Relaxed structures: P-4m2 AlInAs2(001) [zincblende (100)] on P4/nmm SnO(001)

4 cells of AlInAs2(001) on 5 of SnO(001), with [010] along [120]; the film is strained by +2.5% and +2.5% in the plane and −2.9% along its normal. The learned potential PET-MAD placed the film on the substrate, for up to three pairs of terminations. DFT then relaxed up to 6 Å on each side of the interface, with the rest of the substrate held and the rest of the film rigid, and the same atoms of each slab alone.

The strained slab of P-4m2 AlInAs2(001) [zincblende (100)] alone (16 Al, 32 As and 16 In atoms), relaxed in r2SCAN+rVV10:
64
Lattice="3.7972 7.5945 0 -7.5945 3.7972 0 0 0 33.6" pbc="T T F"
In -5.705 5.914 6.531
In -0.009 7.813 6.529
As -2.697 2.436 6.768
As -6.814 3.696 6.77
As -1.118 5.595 6.769
As -4.596 8.132 6.769
Al -0.958 1.168 8.174
Al -4.755 3.066 8.174
Al 0.94 4.965 8.174
Al -2.857 6.863 8.174
As 0 3.062 9.514
As -3.814 4.969 9.514
As 1.882 6.867 9.514
As -1.899 8.758 9.514
In -1.907 4.015 11.071
In -5.704 5.914 11.071
In -0.008 7.812 11.071
In -3.805 9.711 11.071
As -2.857 2.117 12.627
As -6.654 4.015 12.627
As -0.958 5.914 12.627
As -4.755 7.813 12.627
Al -0.957 1.165 13.935
Al -4.755 3.064 13.935
Al 0.941 4.962 13.935
Al -2.856 6.861 13.935
As -0.009 3.065 15.243
As -3.806 4.963 15.243
As 1.89 6.862 15.243
As -1.907 8.76 15.243
In -1.907 4.015 16.8
In -5.704 5.914 16.8
In -0.008 7.812 16.8
In -3.805 9.711 16.8
As -2.857 2.117 18.356
As -6.654 4.015 18.356
As -0.958 5.914 18.356
As -4.755 7.813 18.356
Al -0.957 1.165 19.665
Al -4.755 3.064 19.665
Al 0.941 4.962 19.665
Al -2.856 6.861 19.665
As -0.009 3.065 20.972
As -3.806 4.963 20.972
As 1.89 6.862 20.972
As -1.907 8.76 20.972
In -1.907 4.015 22.529
In -5.704 5.914 22.529
In -0.008 7.812 22.529
In -3.805 9.711 22.529
As -2.844 2.127 24.085
As -6.655 4.001 24.085
As -0.959 5.9 24.085
As -4.743 7.823 24.085
Al -0.951 1.165 25.416
Al -4.749 3.067 25.415
Al 0.947 4.966 25.415
Al -2.849 6.86 25.416
As 0.307 2.911 26.806
As -4.119 5.124 26.809
As 1.577 7.023 26.809
As -1.591 8.607 26.806
In -1.91 4.009 26.98
In -3.809 9.705 26.98
